Relaxed structures from a DFT study of the reaction Si-H* + AlMe2Cl → Si-AlMeCl* + CH4 (ligand exchange on a hydrogen-ended surface) on Si(100)-(2×1), with one H on each dimer atom

They can include metastable forms, forms that only their symmetry keeps from distorting, and reference structures, such as a clean host or a free molecule. Many lattices were held, and may come from another functional. Learned potentials proposed many of the starting structures, and made any amorphous part.

A slab (1 Al, 2 C, 1 Cl, 30 H and 56 Si atoms), relaxed in r2SCAN+rVV10 with the first 32 atoms held:
90
Lattice="10.8715 0 0 0 10.8715 0 0 0 27.5" pbc="T T F"
H 0.806 0.806 6.006
H 6.239 0.804 6
H 1.912 1.912 6.006
H 7.35 1.914 6
H 3.524 3.524 6.006
H 8.957 3.522 6
H 4.63 4.63 6.006
H 10.068 4.632 6
H 0.804 6.239 6
H 6.242 6.242 6.006
H 7.348 7.348 6.006
H 1.914 7.35 6
H 3.522 8.957 6
H 8.959 8.959 6.006
H 4.632 10.068 6
H 10.066 10.066 6.006
Si 0 0 6.928
Si 5.436 0 6.928
Si 2.718 2.718 6.928
Si 8.154 2.718 6.928
Si 0 5.436 6.928
Si 5.436 5.436 6.928
Si 2.718 8.154 6.928
Si 8.154 8.154 6.928
Si 4.077 1.359 8.287
Si 9.513 1.359 8.287
Si 1.359 4.077 8.287
Si 6.795 4.077 8.287
Si 4.077 6.795 8.287
Si 9.513 6.795 8.287
Si 1.359 9.513 8.287
Si 6.795 9.513 8.287
Si 8.128 0.023 9.643
Si 5.457 2.693 9.642
Si 10.849 2.741 9.642
Si 8.176 5.417 9.64
Si 2.695 5.457 9.642
Si 0.022 8.13 9.643
Si 5.412 8.181 9.642
Si 2.744 10.849 9.641
Si 1.367 1.363 10.912
Si 4.074 4.072 10.915
Si 6.794 6.799 10.914
Si 9.507 9.51 10.915
Si 6.787 1.352 11.084
Si 9.51 4.078 11.076
Si 1.36 6.796 11.08
Si 4.079 9.518 11.084
Si 2.724 2.712 12.241
Si 5.435 5.434 12.219
Si 8.146 8.158 12.24
Si 0.007 10.869 12.214
Si 5.425 0.006 12.502
Si 8.141 2.723 12.469
Si 0 5.433 12.476
Si 2.723 8.156 12.476
Si 9.598 1.3 13.688
Si 1.432 4.001 13.718
Si 6.709 4.152 13.714
Si 4.154 6.715 13.706
Si 9.434 6.861 13.716
Si 6.841 9.421 13.745
Si 1.292 9.597 13.711
Si 3.997 1.441 13.758
Si 8.697 10.34 14.846
Si 0.498 2.214 14.936
Si 3.217 4.941 14.931
Si 7.65 5.926 14.936
Si 10.389 8.641 14.924
Si 2.194 0.51 14.955
Si 4.923 3.247 14.954
Si 5.937 7.613 14.955
H 0.093 2.589 16.323
H 2.838 5.333 16.32
H 8.031 5.54 16.326
H 5.54 7.938 16.349
H 10.734 8.306 16.336
H 8.438 10.799 16.271
H 2.514 0.122 16.356
H 5.308 2.93 16.355
Cl 5.431 0.001 16.943
H 7.924 2.376 17.729
H 7.677 8.203 17.756
Al 7.368 10.75 17.858
C 8.105 1.578 18.457
C 7.875 8.984 18.498
H 9.185 1.519 18.629
H 8.937 8.932 18.758
H 7.645 1.896 19.4
H 7.308 8.711 19.397

A slab (1 Al, 2 C, 1 Cl, 30 H and 56 Si atoms), relaxed in r2SCAN+rVV10 with the first 32 atoms held:
90
Lattice="10.8715 0 0 0 10.8715 0 0 0 27.5" pbc="T T F"
H 0.806 0.806 6.006
H 6.239 0.804 6
H 1.912 1.912 6.006
H 7.35 1.914 6
H 3.524 3.524 6.006
H 8.957 3.522 6
H 4.63 4.63 6.006
H 10.068 4.632 6
H 0.804 6.239 6
H 6.242 6.242 6.006
H 7.348 7.348 6.006
H 1.914 7.35 6
H 3.522 8.957 6
H 8.959 8.959 6.006
H 4.632 10.068 6
H 10.066 10.066 6.006
Si 0 0 6.928
Si 5.436 0 6.928
Si 2.718 2.718 6.928
Si 8.154 2.718 6.928
Si 0 5.436 6.928
Si 5.436 5.436 6.928
Si 2.718 8.154 6.928
Si 8.154 8.154 6.928
Si 4.077 1.359 8.287
Si 9.513 1.359 8.287
Si 1.359 4.077 8.287
Si 6.795 4.077 8.287
Si 4.077 6.795 8.287
Si 9.513 6.795 8.287
Si 1.359 9.513 8.287
Si 6.795 9.513 8.287
Si 8.129 0.025 9.642
Si 5.46 2.695 9.642
Si 10.85 2.74 9.643
Si 8.178 5.409 9.64
Si 2.695 5.458 9.642
Si 0.023 8.132 9.641
Si 5.412 8.179 9.641
Si 2.741 10.849 9.642
Si 1.361 1.36 10.918
Si 4.075 4.074 10.914
Si 6.794 6.791 10.906
Si 9.512 9.515 10.912
Si 6.793 1.359 11.083
Si 9.512 4.074 11.083
Si 1.359 6.796 11.079
Si 4.077 9.516 11.082
Si 10.868 0.003 12.23
Si 2.724 2.713 12.235
Si 5.434 5.437 12.222
Si 8.15 8.152 12.215
Si 5.435 0.003 12.486
Si 8.151 2.715 12.486
Si 0 5.437 12.477
Si 2.714 8.159 12.479
Si 9.586 1.277 13.728
Si 4.005 1.436 13.74
Si 1.436 4.003 13.715
Si 6.713 4.154 13.716
Si 4.151 6.721 13.71
Si 9.437 6.878 13.706
Si 6.881 9.436 13.705
Si 1.28 9.596 13.72
Si 2.21 0.506 14.948
Si 0.512 2.213 14.933
Si 4.924 3.24 14.945
Si 3.221 4.939 14.932
Si 7.644 5.952 14.913
Si 5.942 7.65 14.919
Si 10.354 8.671 14.928
Si 8.642 10.37 14.969
H 2.56 0.129 16.348
H 0.15 2.596 16.331
H 5.304 2.902 16.346
H 2.842 5.321 16.325
H 8.023 5.596 16.313
H 5.58 8.001 16.323
H 10.737 8.277 16.318
H 8.439 2.094 16.832
Al 7.817 10.696 17.237
Cl 5.711 0.058 17.36
H 8.168 3.661 17.554
C 8.314 2.609 17.796
H 7.437 2.251 18.337
H 9.214 2.479 18.394
H 9.84 10.568 18.795
C 8.791 10.261 18.854
H 8.786 9.175 19.007
H 8.346 10.717 19.742

A slab (1 Al, 2 C, 1 Cl, 30 H and 56 Si atoms), relaxed in r2SCAN+rVV10 with the first 32 atoms held:
90
Lattice="10.8715 0 0 0 10.8715 0 0 0 27.5" pbc="T T F"
H 0.806 0.806 6.005
H 6.239 0.804 6
H 1.912 1.912 6.005
H 7.35 1.914 6
H 3.524 3.524 6.005
H 8.957 3.522 6
H 4.63 4.63 6.005
H 10.068 4.632 6
H 0.804 6.239 6
H 6.242 6.242 6.005
H 7.348 7.348 6.005
H 1.914 7.35 6
H 3.522 8.957 6
H 8.959 8.959 6.005
H 4.632 10.068 6
H 10.066 10.066 6.005
Si 0 0 6.928
Si 5.436 0 6.928
Si 2.718 2.718 6.928
Si 8.154 2.718 6.928
Si 0 5.436 6.928
Si 5.436 5.436 6.928
Si 2.718 8.154 6.928
Si 8.154 8.154 6.928
Si 4.077 1.359 8.287
Si 9.513 1.359 8.287
Si 1.359 4.077 8.287
Si 6.795 4.077 8.287
Si 4.077 6.795 8.287
Si 9.513 6.795 8.287
Si 1.359 9.513 8.287
Si 6.795 9.513 8.287
Si 8.132 0.024 9.643
Si 5.462 2.695 9.641
Si 10.847 2.739 9.642
Si 8.178 5.41 9.64
Si 2.695 5.461 9.642
Si 0.024 8.132 9.643
Si 5.41 8.177 9.641
Si 2.738 10.848 9.642
Si 1.356 1.357 10.916
Si 4.081 4.078 10.91
Si 6.792 6.79 10.907
Si 9.516 9.516 10.917
Si 6.799 1.36 11.082
Si 9.512 4.074 11.081
Si 1.361 6.798 11.082
Si 4.073 9.512 11.08
Si 0.002 0 12.244
Si 2.722 2.718 12.217
Si 5.438 5.435 12.231
Si 8.155 8.145 12.215
Si 5.43 0.006 12.472
Si 8.152 2.721 12.491
Si 0.002 5.434 12.474
Si 2.717 8.157 12.489
Si 9.605 1.305 13.741
Si 3.995 1.436 13.712
Si 1.442 4 13.703
Si 6.716 4.155 13.731
Si 4.156 6.719 13.723
Si 9.433 6.865 13.709
Si 6.855 9.423 13.694
Si 1.286 9.594 13.742
Si 4.921 3.222 14.935
Si 3.223 4.928 14.933
Si 7.651 5.944 14.945
Si 5.948 7.644 14.942
Si 10.374 8.632 14.947
Si 8.676 10.332 14.867
Si 2.221 0.514 14.958
Si 0.532 2.23 14.958
H 2.638 0.142 16.338
H 0.169 2.673 16.329
H 5.28 2.837 16.33
H 2.841 5.298 16.327
H 8.036 5.577 16.338
H 5.575 8.041 16.332
H 10.708 8.241 16.342
H 8.168 10.662 16.263
H 8.34 2.687 16.517
C 8.261 2.451 17.585
Cl 10.757 0.069 17.932
H 7.245 2.715 17.899
Al 8.679 0.586 17.971
H 8.954 3.125 18.102
H 6.474 10.354 18.672
H 7.798 9.181 18.759
C 7.528 10.226 18.94
H 7.606 10.394 20.021

A slab (1 Al, 2 C, 1 Cl, 30 H and 56 Si atoms), relaxed in r2SCAN+rVV10 with the first 32 atoms held:
90
Lattice="10.8715 0 0 0 10.8715 0 0 0 27.5" pbc="T T F"
H 0.806 0.806 6.005
H 6.239 0.804 6
H 1.912 1.912 6.005
H 7.35 1.914 6
H 3.524 3.524 6.005
H 8.957 3.522 6
H 4.63 4.63 6.005
H 10.068 4.632 6
H 0.804 6.239 6
H 6.242 6.242 6.005
H 7.348 7.348 6.005
H 1.914 7.35 6
H 3.522 8.957 6
H 8.959 8.959 6.005
H 4.632 10.068 6
H 10.066 10.066 6.005
Si 0 0 6.928
Si 5.436 0 6.928
Si 2.718 2.718 6.928
Si 8.154 2.718 6.928
Si 0 5.436 6.928
Si 5.436 5.436 6.928
Si 2.718 8.154 6.928
Si 8.154 8.154 6.928
Si 4.077 1.359 8.287
Si 9.513 1.359 8.287
Si 1.359 4.077 8.287
Si 6.795 4.077 8.287
Si 4.077 6.795 8.287
Si 9.513 6.795 8.287
Si 1.359 9.513 8.287
Si 6.795 9.513 8.287
Si 8.132 0.023 9.643
Si 5.461 2.694 9.64
Si 10.848 2.74 9.642
Si 8.177 5.411 9.64
Si 2.694 5.461 9.642
Si 0.023 8.132 9.642
Si 5.411 8.178 9.641
Si 2.74 10.848 9.641
Si 1.36 1.359 10.915
Si 4.079 4.077 10.909
Si 6.792 6.791 10.908
Si 9.515 9.515 10.917
Si 6.797 1.359 11.082
Si 9.513 4.076 11.08
Si 1.359 6.799 11.082
Si 4.074 9.513 11.081
Si 0.007 -0.001 12.237
Si 2.722 2.719 12.221
Si 5.437 5.434 12.226
Si 8.155 8.147 12.219
Si 5.429 0.006 12.477
Si 8.152 2.722 12.484
Si 0.001 5.435 12.477
Si 2.716 8.158 12.488
Si 9.607 1.303 13.725
Si 3.995 1.439 13.719
Si 1.439 3.999 13.708
Si 6.715 4.156 13.724
Si 4.153 6.714 13.716
Si 9.432 6.866 13.714
Si 6.855 9.424 13.701
Si 1.288 9.596 13.74
Si 4.926 3.225 14.94
Si 3.223 4.928 14.936
Si 7.647 5.942 14.944
Si 5.939 7.64 14.938
Si 10.377 8.636 14.947
Si 8.68 10.339 14.864
Si 2.217 0.518 14.961
Si 0.52 2.229 14.958
H 8.205 10.759 16.245
H 2.636 0.143 16.34
H 0.134 2.667 16.325
H 5.304 2.848 16.334
H 2.84 5.307 16.327
H 8.028 5.567 16.337
H 5.548 8.032 16.324
H 10.717 8.247 16.342
H 7.772 8.23 17.548
Cl 10.798 0.086 17.95
H 7.917 2.127 18.004
Al 8.702 10.558 18.125
H 6.535 1.053 18.27
C 8.238 8.69 18.428
C 7.583 1.228 18.532
H 9.118 8.088 18.675
H 7.519 8.585 19.248
H 7.612 1.456 19.604

A slab (1 Al, 2 C, 1 Cl, 30 H and 56 Si atoms), relaxed in r2SCAN+rVV10 with the first 32 atoms held:
90
Lattice="10.8715 0 0 0 10.8715 0 0 0 27.5" pbc="T T F"
H 0.806 0.806 6.006
H 6.239 0.804 6
H 1.912 1.912 6.006
H 7.35 1.914 6
H 3.524 3.524 6.006
H 8.957 3.522 6
H 4.63 4.63 6.006
H 10.068 4.632 6
H 0.804 6.239 6
H 6.242 6.242 6.006
H 7.348 7.348 6.006
H 1.914 7.35 6
H 3.522 8.957 6
H 8.959 8.959 6.006
H 4.632 10.068 6
H 10.066 10.066 6.006
Si 0 0 6.928
Si 5.436 0 6.928
Si 2.718 2.718 6.928
Si 8.154 2.718 6.928
Si 0 5.436 6.928
Si 5.436 5.436 6.928
Si 2.718 8.154 6.928
Si 8.154 8.154 6.928
Si 4.077 1.359 8.287
Si 9.513 1.359 8.287
Si 1.359 4.077 8.287
Si 6.795 4.077 8.287
Si 4.077 6.795 8.287
Si 9.513 6.795 8.287
Si 1.359 9.513 8.287
Si 6.795 9.513 8.287
Si 8.13 0.026 9.643
Si 5.461 2.694 9.643
Si 10.846 2.741 9.642
Si 8.177 5.411 9.641
Si 2.697 5.457 9.642
Si 0.023 8.132 9.643
Si 5.413 8.178 9.641
Si 2.739 10.85 9.641
Si 1.356 1.36 10.914
Si 4.08 4.076 10.915
Si 6.792 6.791 10.912
Si 9.513 9.517 10.916
Si 6.8 1.364 11.087
Si 9.505 4.07 11.082
Si 1.359 6.793 11.078
Si 4.08 9.518 11.076
Si 10.868 0.006 12.236
Si 2.719 2.716 12.224
Si 5.444 5.429 12.234
Si 8.154 8.15 12.221
Si 5.433 0.011 12.481
Si 8.147 2.723 12.503
Si 10.867 5.427 12.472
Si 2.724 8.155 12.468
Si 9.602 1.305 13.746
Si 4 1.444 13.724
Si 1.431 3.997 13.709
Si 4.153 6.722 13.706
Si 9.43 6.855 13.707
Si 6.854 9.426 13.711
Si 1.298 9.591 13.707
Si 6.712 4.155 13.751
Si 2.222 0.499 14.939
Si 4.9 3.246 14.948
Si 3.206 4.946 14.92
Si 5.938 7.641 14.937
Si 10.398 8.624 14.912
Si 8.7 10.316 14.857
Si 0.534 2.21 14.958
Si 7.646 5.95 14.951
H 2.597 0.11 16.329
H 2.822 5.33 16.311
H 8.034 5.622 16.35
H 5.556 8.023 16.327
H 10.737 8.281 16.324
H 8.373 10.57 16.322
H 5.416 0.208 16.378
H 0.199 2.592 16.356
H 5.213 2.896 16.356
Cl 8.105 2.66 16.948
C 5.702 0.203 17.436
Al 7.555 0.736 17.719
H 5.509 10.069 17.824
H 5.014 0.888 17.946
H 9.764 0.242 18.936
C 8.705 0.039 19.124
H 8.585 9.831 19.256
H 8.456 0.508 20.084

A slab (1 Al, 1 C, 1 Cl, 26 H and 56 Si atoms), relaxed in r2SCAN+rVV10 with the first 32 atoms held:
85
Lattice="10.8715 0 0 0 10.8715 0 0 0 27.5" pbc="T T F"
H 0.806 0.806 6.005
H 6.239 0.804 6
H 1.912 1.912 6.005
H 7.35 1.914 6
H 3.524 3.524 6.005
H 8.957 3.522 6
H 4.63 4.63 6.005
H 10.068 4.632 6
H 0.804 6.239 6
H 6.242 6.242 6.005
H 7.348 7.348 6.005
H 1.914 7.35 6
H 3.522 8.957 6
H 8.959 8.959 6.005
H 4.632 10.068 6
H 10.066 10.066 6.005
Si 0 0 6.928
Si 5.436 0 6.928
Si 2.718 2.718 6.928
Si 8.154 2.718 6.928
Si 0 5.436 6.928
Si 5.436 5.436 6.928
Si 2.718 8.154 6.928
Si 8.154 8.154 6.928
Si 4.077 1.359 8.287
Si 9.513 1.359 8.287
Si 1.359 4.077 8.287
Si 6.795 4.077 8.287
Si 4.077 6.795 8.287
Si 9.513 6.795 8.287
Si 1.359 9.513 8.287
Si 6.795 9.513 8.287
Si 8.129 0.024 9.642
Si 5.458 2.695 9.641
Si 10.848 2.742 9.641
Si 8.177 5.412 9.641
Si 2.694 5.46 9.643
Si 0.022 8.13 9.641
Si 5.413 8.176 9.643
Si 2.745 10.847 9.64
Si 1.363 1.359 10.907
Si 4.076 4.077 10.915
Si 6.794 6.792 10.914
Si 9.51 9.512 10.913
Si 6.793 1.36 11.081
Si 9.511 4.079 11.081
Si 1.357 6.796 11.082
Si 4.077 9.512 11.084
Si 0.004 0.001 12.215
Si 2.715 2.72 12.226
Si 5.435 5.435 12.229
Si 8.151 8.153 12.227
Si 5.437 0 12.485
Si 8.151 2.721 12.48
Si 10.867 5.44 12.484
Si 2.715 8.154 12.484
Si 9.588 1.275 13.697
Si 3.995 1.435 13.718
Si 1.433 4.003 13.72
Si 6.717 4.156 13.726
Si 4.154 6.719 13.72
Si 9.427 6.874 13.725
Si 6.876 9.434 13.722
Si 1.273 9.593 13.717
Si 2.203 0.509 14.934
Si 0.497 2.208 14.925
Si 4.922 3.226 14.935
Si 3.222 4.931 14.938
Si 7.64 5.947 14.948
Si 5.938 7.65 14.945
Si 10.352 8.671 14.938
Si 8.655 10.387 14.956
H 2.577 0.135 16.331
H 0.111 2.574 16.322
H 5.292 2.844 16.331
H 2.847 5.306 16.334
H 8.019 5.568 16.341
H 5.551 8.028 16.336
H 10.741 8.293 16.329
H 8.051 2.809 16.934
Al 8.078 0.259 17.194
C 8.023 2.109 17.774
H 7.128 2.319 18.368
H 8.888 2.326 18.412
Cl 7.664 9.607 18.588

A slab (1 Al, 1 C, 1 Cl, 26 H and 56 Si atoms), relaxed in r2SCAN+rVV10 with the first 32 atoms held:
85
Lattice="10.8715 0 0 0 10.8715 0 0 0 27.5" pbc="T T F"
H 0.806 0.806 6.005
H 6.239 0.804 6
H 1.912 1.912 6.005
H 7.35 1.914 6
H 3.524 3.524 6.005
H 8.957 3.522 6
H 4.63 4.63 6.005
H 10.068 4.632 6
H 0.804 6.239 6
H 6.242 6.242 6.005
H 7.348 7.348 6.005
H 1.914 7.35 6
H 3.522 8.957 6
H 8.959 8.959 6.005
H 4.632 10.068 6
H 10.066 10.066 6.005
Si 0 0 6.928
Si 5.436 0 6.928
Si 2.718 2.718 6.928
Si 8.154 2.718 6.928
Si 0 5.436 6.928
Si 5.436 5.436 6.928
Si 2.718 8.154 6.928
Si 8.154 8.154 6.928
Si 4.077 1.359 8.287
Si 9.513 1.359 8.287
Si 1.359 4.077 8.287
Si 6.795 4.077 8.287
Si 4.077 6.795 8.287
Si 9.513 6.795 8.287
Si 1.359 9.513 8.287
Si 6.795 9.513 8.287
Si 8.13 0.024 9.642
Si 5.46 2.695 9.641
Si 10.849 2.741 9.642
Si 8.178 5.409 9.64
Si 2.694 5.46 9.642
Si 0.022 8.132 9.642
Si 5.411 8.178 9.641
Si 2.742 10.848 9.64
Si 1.361 1.359 10.913
Si 4.077 4.076 10.912
Si 6.794 6.792 10.907
Si 9.513 9.515 10.915
Si 6.794 1.36 11.082
Si 9.512 4.075 11.083
Si 1.357 6.798 11.081
Si 4.075 9.514 11.081
Si 0.001 0.004 12.229
Si 2.72 2.718 12.227
Si 5.434 5.438 12.222
Si 8.151 8.151 12.22
Si 5.432 0.002 12.481
Si 8.155 2.714 12.485
Si 10.869 5.439 12.48
Si 2.712 8.159 12.482
Si 9.591 1.276 13.725
Si 3.997 1.436 13.726
Si 1.433 3.999 13.713
Si 6.717 4.158 13.714
Si 4.149 6.719 13.713
Si 9.433 6.878 13.718
Si 6.874 9.436 13.705
Si 1.28 9.6 13.726
Si 0.504 2.22 14.944
Si 4.924 3.237 14.929
Si 3.218 4.934 14.932
Si 7.644 5.947 14.933
Si 5.941 7.649 14.923
Si 10.356 8.673 14.936
Si 2.206 0.515 14.951
Si 8.637 10.369 14.96
H 2.588 0.136 16.343
H 0.131 2.623 16.33
H 5.304 2.879 16.328
H 2.844 5.309 16.327
H 8.016 5.571 16.33
H 5.567 8.021 16.321
H 10.736 8.284 16.326
Al 8.073 0.07 17.252
H 5.734 0.971 17.656
H 5.731 10.091 17.78
C 6.304 0.116 18.039
Cl 9.75 0.532 18.443
H 6.343 0.201 19.128

A slab (1 Al, 1 C, 1 Cl, 26 H and 56 Si atoms), relaxed in r2SCAN+rVV10 with the first 32 atoms held:
85
Lattice="10.8715 0 0 0 10.8715 0 0 0 27.5" pbc="T T F"
H 0.806 0.806 6.005
H 6.239 0.804 6
H 1.912 1.912 6.005
H 7.35 1.914 6
H 3.524 3.524 6.005
H 8.957 3.522 6
H 4.63 4.63 6.005
H 10.068 4.632 6
H 0.804 6.239 6
H 6.242 6.242 6.005
H 7.348 7.348 6.005
H 1.914 7.35 6
H 3.522 8.957 6
H 8.959 8.959 6.005
H 4.632 10.068 6
H 10.066 10.066 6.005
Si 0 0 6.928
Si 5.436 0 6.928
Si 2.718 2.718 6.928
Si 8.154 2.718 6.928
Si 0 5.436 6.928
Si 5.436 5.436 6.928
Si 2.718 8.154 6.928
Si 8.154 8.154 6.928
Si 4.077 1.359 8.287
Si 9.513 1.359 8.287
Si 1.359 4.077 8.287
Si 6.795 4.077 8.287
Si 4.077 6.795 8.287
Si 9.513 6.795 8.287
Si 1.359 9.513 8.287
Si 6.795 9.513 8.287
Si 8.13 0.024 9.642
Si 5.459 2.695 9.642
Si 10.847 2.742 9.642
Si 8.178 5.41 9.64
Si 2.695 5.459 9.643
Si 0.023 8.131 9.641
Si 5.412 8.176 9.642
Si 2.743 10.848 9.64
Si 1.361 1.359 10.909
Si 4.078 4.077 10.914
Si 6.793 6.789 10.911
Si 9.513 9.514 10.913
Si 6.796 1.362 11.082
Si 9.51 4.076 11.083
Si 1.357 6.796 11.081
Si 4.076 9.513 11.082
Si 0 0.005 12.223
Si 2.716 2.719 12.223
Si 5.438 5.432 12.232
Si 8.153 8.15 12.22
Si 5.437 0.003 12.481
Si 8.151 2.72 12.489
Si 10.867 5.438 12.481
Si 2.713 8.156 12.482
Si 9.592 1.281 13.715
Si 3.997 1.439 13.717
Si 1.432 4.001 13.715
Si 6.716 4.153 13.736
Si 4.151 6.72 13.715
Si 9.426 6.872 13.721
Si 6.879 9.435 13.707
Si 1.275 9.595 13.718
Si 2.207 0.511 14.933
Si 0.505 2.213 14.937
Si 4.915 3.23 14.941
Si 3.217 4.934 14.933
Si 7.641 5.948 14.949
Si 5.939 7.653 14.93
Si 10.351 8.667 14.933
Si 8.653 10.383 14.955
H 2.588 0.132 16.328
H 0.143 2.589 16.334
H 5.263 2.852 16.34
H 2.838 5.312 16.326
H 8.021 5.587 16.346
H 5.555 8.041 16.322
H 10.74 8.282 16.323
Al 7.914 0.171 17.17
Cl 8.061 2.24 17.572
H 7.281 8.84 18.316
C 7.156 9.902 18.541
H 6.08 10.093 18.634
H 7.601 10.107 19.519

A slab (1 Al, 1 C, 1 Cl, 26 H and 56 Si atoms), relaxed in r2SCAN+rVV10 with the first 32 atoms held:
85
Lattice="10.8715 0 0 0 10.8715 0 0 0 27.5" pbc="T T F"
H 0.806 0.806 6.006
H 6.239 0.804 6
H 1.912 1.912 6.006
H 7.35 1.914 6
H 3.524 3.524 6.006
H 8.957 3.522 6
H 4.63 4.63 6.006
H 10.068 4.632 6
H 0.804 6.239 6
H 6.242 6.242 6.006
H 7.348 7.348 6.006
H 1.914 7.35 6
H 3.522 8.957 6
H 8.959 8.959 6.006
H 4.632 10.068 6
H 10.066 10.066 6.006
Si 0 0 6.928
Si 5.436 0 6.928
Si 2.718 2.718 6.928
Si 8.154 2.718 6.928
Si 0 5.436 6.928
Si 5.436 5.436 6.928
Si 2.718 8.154 6.928
Si 8.154 8.154 6.928
Si 4.077 1.359 8.287
Si 9.513 1.359 8.287
Si 1.359 4.077 8.287
Si 6.795 4.077 8.287
Si 4.077 6.795 8.287
Si 9.513 6.795 8.287
Si 1.359 9.513 8.287
Si 6.795 9.513 8.287
Si 8.13 0.024 9.642
Si 5.459 2.695 9.642
Si 10.849 2.742 9.643
Si 8.178 5.411 9.64
Si 2.694 5.459 9.643
Si 0.023 8.131 9.641
Si 5.412 8.178 9.642
Si 2.743 10.848 9.641
Si 1.365 1.362 10.912
Si 4.076 4.076 10.914
Si 6.795 6.793 10.91
Si 9.512 9.512 10.913
Si 6.792 1.359 11.082
Si 9.513 4.078 11.083
Si 1.359 6.797 11.081
Si 4.077 9.516 11.083
Si 0.006 0 12.22
Si 2.721 2.717 12.233
Si 5.435 5.438 12.223
Si 8.149 8.154 12.223
Si 5.434 0.003 12.488
Si 8.152 2.717 12.481
Si 10.87 5.441 12.482
Si 2.717 8.157 12.482
Si 9.592 1.274 13.707
Si 4.002 1.439 13.735
Si 1.434 4.003 13.717
Si 6.715 4.157 13.716
Si 4.155 6.721 13.715
Si 9.431 6.879 13.719
Si 6.872 9.434 13.716
Si 1.283 9.599 13.72
Si 2.208 0.512 14.948
Si 0.502 2.213 14.93
Si 4.925 3.239 14.941
Si 3.221 4.937 14.934
Si 7.643 5.946 14.933
Si 5.941 7.648 14.937
Si 10.36 8.675 14.934
Si 8.645 10.373 14.954
H 2.57 0.132 16.344
H 0.115 2.594 16.323
H 5.306 2.89 16.34
H 2.845 5.317 16.327
H 8.021 5.564 16.327
H 5.564 8.008 16.334
H 10.744 8.289 16.325
Al 7.979 0.259 17.161
Cl 5.908 0.095 17.551
H 10.165 0.824 18.376
C 9.104 1.042 18.529
H 8.991 2.133 18.522
H 8.816 0.698 19.527

A slab (1 Al, 1 C, 1 Cl, 26 H and 56 Si atoms), relaxed in r2SCAN+rVV10 with the first 32 atoms held:
85
Lattice="10.8715 0 0 0 10.8715 0 0 0 27.5" pbc="T T F"
H 0.806 0.806 6.006
H 6.239 0.804 6
H 1.912 1.912 6.006
H 7.35 1.914 6
H 3.524 3.524 6.006
H 8.957 3.522 6
H 4.63 4.63 6.006
H 10.068 4.632 6
H 0.804 6.239 6
H 6.242 6.242 6.006
H 7.348 7.348 6.006
H 1.914 7.35 6
H 3.522 8.957 6
H 8.959 8.959 6.006
H 4.632 10.068 6
H 10.066 10.066 6.006
Si 0 0 6.928
Si 5.436 0 6.928
Si 2.718 2.718 6.928
Si 8.154 2.718 6.928
Si 0 5.436 6.928
Si 5.436 5.436 6.928
Si 2.718 8.154 6.928
Si 8.154 8.154 6.928
Si 4.077 1.359 8.287
Si 9.513 1.359 8.287
Si 1.359 4.077 8.287
Si 6.795 4.077 8.287
Si 4.077 6.795 8.287
Si 9.513 6.795 8.287
Si 1.359 9.513 8.287
Si 6.795 9.513 8.287
Si 8.13 0.024 9.643
Si 5.459 2.695 9.642
Si 10.85 2.741 9.643
Si 8.178 5.41 9.64
Si 2.695 5.459 9.643
Si 0.023 8.131 9.642
Si 5.412 8.178 9.641
Si 2.743 10.848 9.641
Si 1.364 1.361 10.913
Si 4.076 4.075 10.916
Si 6.794 6.792 10.908
Si 9.512 9.512 10.913
Si 6.793 1.359 11.083
Si 9.513 4.075 11.082
Si 1.359 6.796 11.081
Si 4.078 9.515 11.082
Si 0.004 0 12.222
Si 2.721 2.716 12.234
Si 5.435 5.437 12.224
Si 8.148 8.152 12.221
Si 5.433 0.004 12.487
Si 8.152 2.717 12.484
Si 10.87 5.437 12.48
Si 2.718 8.157 12.48
Si 9.592 1.274 13.712
Si 4.002 1.439 13.736
Si 1.434 4.002 13.719
Si 6.715 4.157 13.718
Si 4.153 6.72 13.715
Si 9.432 6.875 13.715
Si 6.871 9.433 13.711
Si 1.284 9.598 13.718
Si 2.209 0.509 14.948
Si 0.503 2.211 14.934
Si 4.925 3.239 14.943
Si 3.221 4.937 14.934
Si 7.643 5.947 14.933
Si 5.94 7.649 14.934
Si 10.361 8.67 14.925
Si 8.646 10.366 14.949
H 2.572 0.128 16.345
H 0.115 2.59 16.327
H 5.302 2.892 16.343
H 2.844 5.318 16.327
H 8.022 5.571 16.329
H 5.567 8.015 16.332
H 10.742 8.286 16.319
Al 8.034 0.085 17.219
Cl 5.956 0.149 17.593
H 10.235 0.752 18.341
C 9.249 0.429 18.687
H 9.395 10.381 19.267
H 8.856 1.183 19.375
